Relaxed point defects in Sm2As4O9 (P-1)

Each is one defect in a periodic cell, named by the atoms that it adds and removes. Nearby atoms may have rearranged, and its site needn't be the most stable one. Unless it was free, the lattice is the bulk crystal's, which may come from another functional.

Zr in place of one As atom (As23O54Sm12Zr, charge +1), loosely relaxed in r2SCAN:
90
Lattice="-2.5962 -5.6946 -9.23 -8.7206 7.3448 0.0192 0.4407 9.0043 -9.2181" pbc="T T T"
As -8.273 8.661 -17.628
O -1.876 4.727 -16.101
O -8.778 9.097 -16.031
As -5.284 3.925 -15.681
As -5.673 7.099 -15.735
O -2.427 0.736 -15.444
O -4.06 2.932 -14.975
O -4.734 5.631 -15.037
Sm -9.278 6.772 -14.907
Sm -1.74 2.861 -14.655
O -6.824 7.206 -14.38
O -6.396 3.782 -14.295
O -8.296 11.174 -14.326
O -8.758 5.061 -13.267
O -9.116 8.49 -13.319
O -1.845 5.046 -13.237
Sm -6.973 9.495 -13.02
Sm -5.057 2.078 -12.929
Sm -6.166 5.522 -12.751
Sm -8.147 12.892 -12.728
O -2.742 1.92 -12.637
O -4.692 9.572 -12.632
O -10.77 6.65 -12.476
O -3.825 6.597 -12.407
O -6.261 11.644 -12.418
O -4.314 4.155 -12.316
As -9.87 5.119 -11.874
As -10.186 8.353 -11.887
As -2.954 5.101 -11.832
Zr -3.458 8.529 -11.697
O -6.754 3.33 -11.579
O -8.624 10.587 -11.58
O -5.07 0.144 -11.521
O -6.66 7.665 -11.526
O -8.837 14.904 -11.438
O -2.303 9.935 -10.746
O -4.628 -2.169 -10.513
O -6.222 5.49 -10.33
O -8.186 12.745 -10.307
As -5.029 -0.427 -9.881
As -6.808 3.775 -9.911
As -6.472 7.244 -9.863
As -8.563 10.991 -9.901
O -4.628 7.646 -9.785
As -8.674 14.441 -9.762
O -6.864 10.392 -9.597
O -3.137 -4.306 -9.53
O -3.355 0.119 -9.51
O -6.987 14.995 -9.463
O -5.247 3.028 -9.378
As -3.76 3.586 -8.56
As -5.565 10.983 -8.519
As -1.993 -0.398 -8.447
As -10.539 3.613 -8.435
As -3.58 6.969 -8.388
O -4.342 5.315 -8.154
O -2.602 -2.096 -8.059
O -6.291 12.626 -8.122
O -4.348 7.551 -6.974
O -2.43 0.159 -6.87
O -4.081 3.124 -6.91
O -6.059 10.432 -6.942
As -1.175 5.433 -6.618
As -8.031 5.475 -6.575
As -0.869 2.236 -6.462
As -7.671 2.283 -6.541
O -6.669 6.454 -6.171
O -4.787 -0.915 -6.029
O -7.064 3.995 -5.988
O -6.407 1.322 -5.859
O -0.276 3.975 -5.868
O -8.31 8.624 -5.784
Sm -4.812 5.131 -5.693
Sm -2.907 -2.198 -5.555
Sm -4.088 1.243 -5.452
Sm -5.97 8.589 -5.464
O -2.326 5.626 -5.256
O -9.12 5.58 -5.152
O -1.914 2.116 -5.003
O -4.62 6.9 -4.161
O -2.693 -0.397 -4.068
O -4.189 3.478 -4.029
Sm -0.512 0.377 -3.773
Sm -1.7 3.997 -3.648
O -6.948 7.7 -3.413
O -6.264 5.073 -3.33
O -8.669 9.882 -3.111
As -5.353 3.573 -2.671
As -5.676 6.752 -2.711
As -2.23 2.004 -0.252

Zr in place of one As atom (As23O54Sm12Zr, charge -1), loosely relaxed in r2SCAN:
90
Lattice="-2.5962 -5.6946 -9.23 -8.7206 7.3448 0.0192 0.4407 9.0043 -9.2181" pbc="T T T"
O -3.12 4.105 -18.26
As -8.293 8.648 -17.681
O -1.641 4.78 -16.097
O -8.771 9.081 -16.076
As -5.612 7.128 -15.761
As -5.254 3.967 -15.737
O -2.415 0.733 -15.421
O -4 2.984 -15.068
O -4.695 5.647 -15.05
Sm -9.247 6.775 -14.923
Sm -1.676 2.882 -14.717
O -6.803 7.188 -14.428
O -6.351 3.798 -14.334
O -8.221 11.155 -14.312
O -1.789 5.021 -13.251
O -8.698 5.079 -13.286
O -9.05 8.505 -13.345
Sm -5.008 2.098 -13.026
Sm -6.883 9.488 -12.99
Sm -6.11 5.535 -12.779
O -2.672 1.995 -12.712
Sm -8.132 12.883 -12.716
O -10.735 6.683 -12.542
O -4.593 9.567 -12.506
O -3.707 6.616 -12.378
O -6.247 11.633 -12.351
O -4.277 4.174 -12.319
As -9.789 5.209 -11.872
As -10.159 8.39 -11.945
As -2.892 5.097 -11.837
Zr -3.218 8.57 -11.666
O -4.951 0.392 -11.574
O -6.701 3.305 -11.636
O -8.613 10.568 -11.605
O -6.722 7.618 -11.547
O -0.246 7.553 -11.418
O -4.528 -1.803 -10.45
O -6.289 5.444 -10.35
O -8.244 12.726 -10.307
As -5.229 -0.298 -9.958
As -6.986 3.768 -9.992
As -6.513 7.202 -9.879
As -8.645 10.982 -9.928
O -4.701 7.561 -9.823
As -8.748 14.439 -9.723
As -2.22 10.279 -9.641
O -6.98 10.347 -9.528
O -7.032 14.96 -9.502
O -5.602 3.057 -9.094
O -3.823 0.367 -8.964
As -2.219 -3.789 -8.564
As -3.94 3.533 -8.588
As -5.602 10.949 -8.553
As -2.35 -0.532 -8.503
As -3.585 6.96 -8.456
O -3.051 -2.21 -8.053
O -4.381 5.285 -8.132
O -6.292 12.608 -8.144
O -4.285 7.576 -7.015
O -4.04 3.088 -6.907
O -6.005 10.424 -6.942
O -2.315 -0.051 -6.834
As -1.153 5.409 -6.6
As -7.999 5.482 -6.552
As -0.796 2.244 -6.474
As -7.59 2.287 -6.523
O -6.612 6.454 -6.196
O -7.009 3.996 -5.975
O -0.172 3.956 -5.969
O -4.78 -0.903 -5.919
O -6.328 1.341 -5.804
Sm -4.756 5.107 -5.714
O -8.244 8.657 -5.744
Sm -2.858 -2.2 -5.576
Sm -5.932 8.581 -5.459
Sm -3.997 1.208 -5.422
O -2.28 5.556 -5.226
O -9.028 5.574 -5.101
O -1.848 2.154 -5.035
O -2.626 -0.423 -4.191
O -4.597 6.89 -4.197
O -4.187 3.471 -4.024
Sm -0.53 0.441 -3.716
Sm -1.728 3.932 -3.425
O -6.922 7.68 -3.407
O -6.242 5.061 -3.309
O -8.562 9.911 -3.004
As -5.324 3.567 -2.65
As -5.632 6.746 -2.73
O -2.323 1.26 -2.227

Zr in place of one As atom (As23O54Sm12Zr, charge -3), loosely relaxed in r2SCAN:
90
Lattice="-2.5962 -5.6946 -9.23 -8.7206 7.3448 0.0192 0.4407 9.0043 -9.2181" pbc="T T T"
As -8.428 8.695 -17.582
O -1.527 4.614 -16.112
O -8.631 9.008 -15.914
As -5.594 7.101 -15.809
As -5.224 3.902 -15.749
O -2.39 0.816 -15.504
O -4.558 5.617 -15.362
O -3.926 2.998 -15.043
Sm -9.331 6.763 -14.793
Sm -10.273 10.251 -14.548
O -6.268 3.851 -14.293
O -6.586 7.214 -14.34
O -8.099 11.143 -14.231
O -1.852 5.079 -13.321
O -9.041 8.522 -13.3
Sm -4.906 2.066 -13.072
O -8.598 5.133 -13.122
O -2.265 -0.451 -12.987
Sm -6.853 9.459 -12.989
O -4.499 9.267 -12.79
Sm -7.877 12.867 -12.763
O -3.88 6.643 -12.666
O -2.644 2.145 -12.615
Sm -6.219 5.595 -12.604
O -4.356 4.193 -12.357
As -3.261 8.301 -12.074
O -6.065 11.463 -12.096
As -10.286 8.223 -12.004
As -2.985 5.177 -11.945
As -9.646 5.131 -11.617
O -8.556 10.745 -11.569
O -4.89 0.189 -11.53
O -6.859 7.723 -11.463
O -7.157 2.961 -11.395
O -4.483 -2.07 -10.386
O -5.692 5.762 -10.403
O -8.207 12.92 -10.247
As -8.153 3.873 -10.124
As -8.918 11.2 -9.959
As -5.007 -0.362 -9.882
As -6.829 6.971 -9.85
As -0.159 7.241 -9.892
O -3.391 0.148 -9.309
O -7.58 10.453 -8.997
O -7.368 15.37 -9.028
Zr -10.586 3.062 -8.771
O -5.577 7.868 -8.798
As -1.835 -0.462 -8.602
As -5.911 10.98 -8.57
O -2.107 -2.272 -8.479
As -4.509 3.47 -8.428
As -4.157 6.827 -8.374
O -6.024 2.676 -8.254
O -6.456 12.696 -8.106
O -4.939 5.238 -7.86
O -2.162 -0.149 -6.918
O -5.901 10.543 -6.885
O -3.836 3.173 -6.799
O -4.088 7.35 -6.697
As -7.414 2.3 -6.617
As -0.71 2.274 -6.635
As -7.858 5.465 -6.571
As -1.169 5.535 -6.643
O -4.618 -0.936 -6.33
O -0.209 4.002 -6.11
Sm -2.706 -2.291 -5.884
O -6.948 3.97 -5.919
O -6.606 6.461 -5.941
O -8.115 8.765 -5.868
O -6.224 1.337 -5.792
Sm -3.918 1.194 -5.526
Sm -4.702 5.114 -5.498
Sm -5.817 8.588 -5.489
O -1.73 2.098 -5.177
O -9.027 5.492 -5.209
O -2.212 5.597 -5.193
O -2.585 -0.587 -4.246
O -4.055 3.364 -3.989
O -4.485 6.942 -4.044
Sm -9.123 7.805 -3.853
Sm -1.557 3.878 -3.593
O -6.825 7.79 -3.457
O -6.139 4.896 -3.403
O -8.458 9.899 -2.967
O -2.219 1.543 -2.623
As -5.198 3.585 -2.618
As -5.515 7.05 -2.576
O -9.043 6.041 -2.29
As -2.521 1.898 -0.965
O -1.067 1.103 -0.295

Zr in place of one As atom (As23O54Sm12Zr, charge -2, atomic moments summing to 0.6 μB), loosely relaxed in r2SCAN:
90
Lattice="-2.5962 -5.6946 -9.23 -8.7206 7.3448 0.0192 0.4407 9.0043 -9.2181" pbc="T T T"
As -8.411 8.687 -17.572
O -1.541 4.586 -16.11
O -8.626 9.067 -15.914
As -5.64 7.061 -15.791
As -5.245 3.875 -15.72
O -2.376 0.79 -15.408
O -4.57 5.601 -15.356
O -3.956 2.966 -14.995
Sm -9.286 6.756 -14.771
Sm -10.348 10.227 -14.513
O -6.283 3.858 -14.262
O -6.629 7.165 -14.312
O -8.164 11.144 -14.187
O -1.857 5.069 -13.305
O -9.051 8.533 -13.288
O -8.612 5.057 -13.158
Sm -4.949 2.065 -13.002
Sm -6.872 9.434 -12.916
O -2.147 -0.574 -12.818
O -4.534 9.271 -12.818
O -3.892 6.643 -12.723
Sm -7.898 12.905 -12.69
O -2.679 2.037 -12.574
Sm -6.218 5.559 -12.563
O -4.335 4.183 -12.321
As -3.294 8.308 -12.099
O -6.087 11.478 -12.118
As -2.991 5.214 -11.933
As -10.236 8.215 -11.939
As -9.674 4.971 -11.699
O -4.945 0.146 -11.516
O -8.567 10.762 -11.547
O -7.035 2.96 -11.423
O -6.891 7.674 -11.432
O -4.437 -2.098 -10.385
O -5.498 5.847 -10.389
O -8.212 12.928 -10.208
As -4.889 -0.387 -9.859
As -7.699 3.804 -9.923
As -0.133 7.272 -9.872
As -8.925 11.21 -9.93
As -6.727 6.96 -9.808
O -3.195 0.095 -9.518
O -7.579 10.461 -8.988
O -7.312 15.359 -9.048
O -5.505 7.975 -8.82
Zr -10.431 3.085 -8.747
O -6.291 3.199 -8.734
As -1.75 -0.465 -8.574
As -4.574 3.682 -8.648
As -5.914 10.991 -8.555
O -2.02 -2.271 -8.448
As -4.059 6.993 -8.367
O -6.464 12.708 -8.056
O -4.788 5.358 -7.887
O -4.209 3.057 -7.028
O -2.254 -0.135 -6.943
O -5.909 10.535 -6.876
O -4.084 7.422 -6.667
As -0.721 2.283 -6.64
As -1.145 5.523 -6.61
As -7.591 2.269 -6.455
As -7.889 5.434 -6.544
O -4.678 -0.948 -6.336
O -0.197 3.991 -6.068
O -6.62 6.445 -5.966
Sm -2.757 -2.302 -5.874
O -6.988 3.951 -5.855
O -8.163 8.726 -5.871
O -6.323 1.298 -5.785
Sm -3.99 1.193 -5.593
Sm -4.732 5.118 -5.528
Sm -5.842 8.597 -5.483
O -1.814 2.123 -5.236
O -9.054 5.502 -5.189
O -2.223 5.568 -5.186
O -2.62 -0.572 -4.271
O -4.1 3.354 -4.07
O -4.517 6.924 -4.061
Sm -9.177 7.774 -3.874
Sm -1.603 3.859 -3.599
O -6.138 4.92 -3.352
O -6.836 7.791 -3.425
O -8.515 9.87 -3.085
O -2.246 1.537 -2.617
As -5.188 3.563 -2.645
As -5.521 7.029 -2.577
O -9.044 6.021 -2.294
As -2.4 1.853 -0.928
O -0.85 1.114 -0.416

Zr in place of one As atom (As23O54Sm12Zr, atomic moments summing to 0.6 μB), loosely relaxed in r2SCAN:
90
Lattice="-2.5962 -5.6946 -9.23 -8.7206 7.3448 0.0192 0.4407 9.0043 -9.2181" pbc="T T T"
As -8.321 8.618 -17.628
O -1.874 4.726 -16.109
O -8.83 9.091 -16.049
As -5.711 7.097 -15.778
As -5.342 3.93 -15.662
O -2.494 0.735 -15.515
O -4.768 5.629 -15.082
O -4.101 2.941 -14.978
Sm -9.362 6.738 -14.9
Sm -1.781 2.854 -14.672
O -6.868 7.195 -14.434
O -6.439 3.796 -14.268
O -8.328 11.159 -14.339
O -9.172 8.499 -13.362
O -8.78 5.047 -13.248
O -1.849 5.052 -13.238
Sm -7 9.466 -13.043
Sm -5.093 2.101 -12.897
Sm -6.201 5.564 -12.744
O -4.718 9.567 -12.66
Sm -8.176 12.881 -12.741
O -2.778 1.912 -12.644
O -3.829 6.624 -12.458
O -10.771 6.657 -12.452
O -4.327 4.19 -12.44
O -6.291 11.63 -12.44
As -2.999 5.118 -11.859
As -10.199 8.369 -11.894
As -9.872 5.131 -11.841
Zr -3.477 8.553 -11.692
O -6.845 7.614 -11.601
O -8.646 10.556 -11.597
O -5.08 0.157 -11.503
O -6.73 3.397 -11.494
O -8.911 14.859 -11.42
O -4.605 -2.14 -10.485
O -5.946 5.578 -10.354
O -8.231 12.699 -10.312
O -4.681 7.991 -10.053
As -4.981 -0.398 -9.862
As -6.335 7.375 -9.933
As -8.591 10.938 -9.913
As -6.527 3.911 -9.849
As -8.723 14.379 -9.755
O -3.283 0.112 -9.577
O -4.903 3.129 -9.601
O -6.883 10.384 -9.618
O -3.113 -4.309 -9.533
O -7.039 14.941 -9.47
As -3.563 3.529 -8.482
As -5.599 10.936 -8.503
As -1.963 -0.382 -8.446
As -10.523 3.619 -8.434
O -2.575 -2.093 -8.075
O -4.079 5.272 -8.108
As -3.226 6.904 -8.057
O -6.331 12.584 -8.1
O -2.486 0.166 -6.904
O -4.209 3.069 -6.928
O -6.121 10.368 -6.941
O -4.269 7.404 -6.778
As -1.271 5.458 -6.67
As -8.051 5.478 -6.555
As -7.691 2.289 -6.543
As -0.802 2.286 -6.387
O -6.671 6.443 -6.167
O -4.826 -0.922 -6.065
O -6.438 1.306 -5.875
O -7.095 3.992 -5.95
O -0.218 3.934 -5.743
Sm -4.813 5.129 -5.694
O -8.32 8.591 -5.676
Sm -2.932 -2.183 -5.555
Sm -4.097 1.224 -5.455
Sm -5.996 8.556 -5.399
O -2.356 5.587 -5.244
O -9.135 5.583 -5.135
O -1.939 2.132 -4.99
O -2.715 -0.407 -4.135
O -4.654 6.889 -4.085
O -4.217 3.489 -4.014
Sm -0.589 0.394 -3.68
Sm -1.696 4 -3.642
O -6.992 7.67 -3.354
O -6.306 5.06 -3.257
O 0.044 2.546 -3.065
As -5.383 3.544 -2.661
As -5.716 6.732 -2.645
O -2.542 0.999 -1.8
As -2.217 1.957 -0.368

Zr in place of one As atom (As23O54Sm12Zr, charge +1), loosely relaxed in HSE06:
90
Lattice="-2.5962 -5.6946 -9.23 -8.7206 7.3448 0.0192 0.4407 9.0043 -9.2181" pbc="T T T"
As -8.283 8.666 -17.608
O -1.887 4.721 -16.078
O -8.794 9.104 -16.025
As -5.269 3.928 -15.666
As -5.659 7.096 -15.72
O -2.422 0.723 -15.416
O -4.056 2.934 -14.954
O -4.73 5.629 -15.04
Sm -9.274 6.78 -14.895
Sm -1.739 2.85 -14.661
O -6.818 7.185 -14.383
O -6.395 3.787 -14.299
O -8.297 11.173 -14.32
O -8.776 5.068 -13.277
O -9.115 8.487 -13.324
O -1.846 5.063 -13.236
Sm -6.97 9.509 -13.016
Sm -5.051 2.084 -12.933
Sm -6.162 5.509 -12.764
O -2.741 1.923 -12.658
Sm -8.151 12.883 -12.734
O -4.682 9.575 -12.645
O -10.779 6.644 -12.475
O -3.817 6.599 -12.393
O -6.272 11.655 -12.442
O -4.322 4.162 -12.344
As -9.885 5.116 -11.892
As -10.196 8.346 -11.907
As -2.962 5.095 -11.845
Zr -3.456 8.527 -11.729
O -6.733 3.327 -11.586
O -8.602 10.574 -11.585
O -5.049 0.137 -11.543
O -6.63 7.667 -11.548
O -2.303 9.905 -10.747
O -4.652 -2.176 -10.53
O -6.223 5.501 -10.357
O -8.199 12.744 -10.331
As -5.028 -0.439 -9.908
As -6.787 3.787 -9.928
As -6.443 7.249 -9.891
As -8.561 10.995 -9.915
O -4.61 7.64 -9.779
As -8.671 14.435 -9.791
O -6.873 10.414 -9.573
O -3.162 -4.283 -9.503
O -3.361 0.077 -9.505
O -5.225 3.07 -9.383
O -6.995 14.971 -9.45
As -3.755 3.602 -8.529
As -5.579 10.989 -8.487
As -2.007 -0.403 -8.428
As -10.56 3.614 -8.405
As -3.577 6.983 -8.37
O -4.319 5.33 -8.132
O -6.279 12.634 -8.087
O -2.592 -2.097 -8.023
O -4.356 7.559 -6.972
O -2.46 0.158 -6.866
O -4.107 3.134 -6.895
O -6.079 10.438 -6.917
As -1.169 5.431 -6.6
As -8.022 5.474 -6.562
As -7.665 2.285 -6.522
As -0.864 2.241 -6.445
O -6.661 6.447 -6.158
O -4.778 -0.924 -5.999
O -7.064 3.994 -5.994
O -0.283 3.969 -5.871
O -6.409 1.322 -5.836
O -8.313 8.623 -5.766
Sm -4.811 5.141 -5.69
Sm -2.905 -2.194 -5.548
Sm -4.09 1.239 -5.464
Sm -5.969 8.583 -5.475
O -2.323 5.602 -5.252
O -9.114 5.567 -5.149
O -1.922 2.115 -5.005
O -4.614 6.902 -4.172
O -2.689 -0.405 -4.073
O -4.201 3.497 -4.045
Sm -9.222 7.723 -3.762
Sm -1.701 3.986 -3.652
O -6.949 7.699 -3.448
O -6.262 5.076 -3.333
O 0.036 2.533 -3.136
As -5.362 3.578 -2.695
As -5.683 6.753 -2.739
O -9.251 5.9 -2.244
As -2.257 2.004 -0.272

Zr in place of one As atom (As23O54Sm12Zr, atomic moments summing to 0.6 μB), loosely relaxed in HSE06:
90
Lattice="-2.5962 -5.6946 -9.23 -8.7206 7.3448 0.0192 0.4407 9.0043 -9.2181" pbc="T T T"
As -8.333 8.621 -17.608
O -1.886 4.712 -16.09
O -8.844 9.098 -16.042
As -5.696 7.083 -15.77
As -5.327 3.925 -15.641
O -2.487 0.721 -15.493
O -4.764 5.621 -15.082
O -4.096 2.94 -14.947
Sm -9.358 6.742 -14.892
Sm -1.777 2.84 -14.675
O -6.861 7.167 -14.444
O -6.439 3.801 -14.264
O -8.328 11.161 -14.342
O -9.173 8.493 -13.37
O -8.803 5.051 -13.261
O -1.844 5.064 -13.24
Sm -6.998 9.486 -13.051
Sm -5.086 2.12 -12.893
Sm -6.189 5.555 -12.75
Sm -8.176 12.867 -12.753
O -2.779 1.915 -12.663
O -4.709 9.573 -12.697
O -3.806 6.63 -12.462
O -10.783 6.65 -12.46
O -6.299 11.638 -12.46
O -4.327 4.201 -12.436
As -9.89 5.125 -11.861
As -2.994 5.126 -11.869
As -10.211 8.36 -11.917
Zr -3.478 8.559 -11.715
O -6.829 7.617 -11.634
O -8.621 10.546 -11.604
O -5.054 0.152 -11.528
O -6.703 3.411 -11.494
O -8.872 14.865 -11.45
O -4.632 -2.151 -10.511
O -5.943 5.601 -10.373
O -8.237 12.702 -10.342
O -4.686 8.017 -10.094
As -6.322 7.391 -9.97
As -4.986 -0.416 -9.894
As -6.528 3.943 -9.857
As -8.6 10.951 -9.931
As -8.72 14.376 -9.79
O -3.295 0.064 -9.567
O -4.921 3.163 -9.553
O -6.909 10.403 -9.58
O -3.141 -4.284 -9.503
O -7.05 14.919 -9.452
As -5.615 10.944 -8.474
As -1.978 -0.393 -8.43
As -3.574 3.537 -8.441
As -10.543 3.619 -8.406
O -4.062 5.272 -8.054
O -6.322 12.593 -8.066
O -2.565 -2.094 -8.031
As -3.22 6.901 -8.014
O -2.513 0.171 -6.908
O -4.215 3.074 -6.894
O -6.129 10.373 -6.917
O -4.267 7.404 -6.75
As -1.249 5.435 -6.649
As -7.684 2.29 -6.534
As -8.034 5.475 -6.549
As -0.802 2.286 -6.382
O -6.661 6.437 -6.148
O -4.82 -0.936 -6.044
O -7.088 3.988 -5.973
O -6.44 1.304 -5.866
O -0.228 3.936 -5.756
Sm -4.807 5.136 -5.679
O -8.319 8.595 -5.676
Sm -2.931 -2.181 -5.543
Sm -4.102 1.219 -5.477
Sm -5.992 8.549 -5.404
O -2.346 5.561 -5.247
O -9.122 5.566 -5.139
O -1.942 2.133 -4.999
O -2.705 -0.404 -4.152
O -4.645 6.893 -4.083
O -4.225 3.505 -4.021
Sm -0.578 0.395 -3.704
Sm -1.696 3.988 -3.651
O -6.99 7.672 -3.386
O -6.299 5.061 -3.26
O 0.026 2.54 -3.079
As -5.391 3.546 -2.68
As -5.726 6.734 -2.665
O -2.547 0.978 -1.783
As -2.242 1.965 -0.374

Zr in place of one As atom (As23O54Sm12Zr, charge -1), loosely relaxed in HSE06:
90
Lattice="-2.5962 -5.6946 -9.23 -8.7206 7.3448 0.0192 0.4407 9.0043 -9.2181" pbc="T T T"
O -3.142 4.118 -18.246
As -8.305 8.65 -17.662
O -1.674 4.769 -16.08
O -8.784 9.09 -16.07
As -5.243 3.969 -15.724
As -5.6 7.123 -15.744
O -2.403 0.723 -15.396
O -4.693 5.644 -15.053
O -4.001 2.984 -15.046
Sm -9.242 6.781 -14.911
Sm -1.677 2.877 -14.723
O -6.793 7.17 -14.427
O -6.352 3.802 -14.336
O -8.218 11.152 -14.306
O -9.044 8.504 -13.352
O -1.784 5.041 -13.253
O -8.714 5.09 -13.29
Sm -5.002 2.11 -13.017
Sm -6.878 9.503 -12.982
Sm -6.111 5.523 -12.79
O -2.665 2.002 -12.731
Sm -8.135 12.873 -12.724
O -10.735 6.687 -12.538
O -4.58 9.566 -12.517
O -3.691 6.622 -12.359
O -6.251 11.644 -12.374
O -4.281 4.188 -12.342
As -10.159 8.391 -11.965
As -2.892 5.095 -11.852
As -9.806 5.207 -11.888
Zr -3.218 8.572 -11.685
O -4.934 0.397 -11.591
O -6.688 3.309 -11.642
O -6.698 7.619 -11.574
O -8.588 10.556 -11.604
O -0.222 7.554 -11.438
O -4.545 -1.812 -10.488
O -6.302 5.456 -10.375
O -8.25 12.727 -10.329
As -5.231 -0.307 -9.991
As -6.976 3.779 -10.009
As -6.504 7.208 -9.91
As -8.635 10.987 -9.938
O -4.705 7.554 -9.799
As -8.744 14.427 -9.752
As -2.236 10.256 -9.645
O -6.984 10.371 -9.504
O -7.039 14.935 -9.489
O -5.596 3.095 -9.099
O -3.841 0.339 -8.98
As -3.945 3.545 -8.564
As -2.239 -3.8 -8.544
As -2.369 -0.538 -8.497
As -5.61 10.955 -8.522
As -3.598 6.963 -8.439
O -4.363 5.294 -8.11
O -6.28 12.613 -8.112
O -3.043 -2.213 -8.04
O -4.296 7.578 -7.007
O -4.057 3.094 -6.891
O -6.027 10.427 -6.923
O -2.34 -0.045 -6.837
As -1.142 5.41 -6.586
As -0.79 2.249 -6.458
As -7.577 2.281 -6.502
As -7.985 5.468 -6.537
O -6.604 6.439 -6.172
O -7 3.988 -5.977
O -0.17 3.957 -5.974
O -4.769 -0.913 -5.897
O -6.325 1.33 -5.781
Sm -4.75 5.115 -5.706
O -8.248 8.653 -5.729
Sm -2.856 -2.191 -5.58
Sm -5.933 8.571 -5.471
Sm -3.994 1.199 -5.425
O -2.274 5.542 -5.227
O -9.024 5.551 -5.103
O -1.851 2.153 -5.033
O -2.623 -0.426 -4.188
O -4.593 6.893 -4.203
O -4.188 3.493 -4.026
Sm -0.535 0.45 -3.715
Sm -1.727 3.938 -3.44
O -6.925 7.681 -3.436
O -6.237 5.063 -3.303
O -8.582 9.92 -3.029
As -5.641 6.749 -2.753
As -5.327 3.57 -2.665
O -2.321 1.234 -2.226
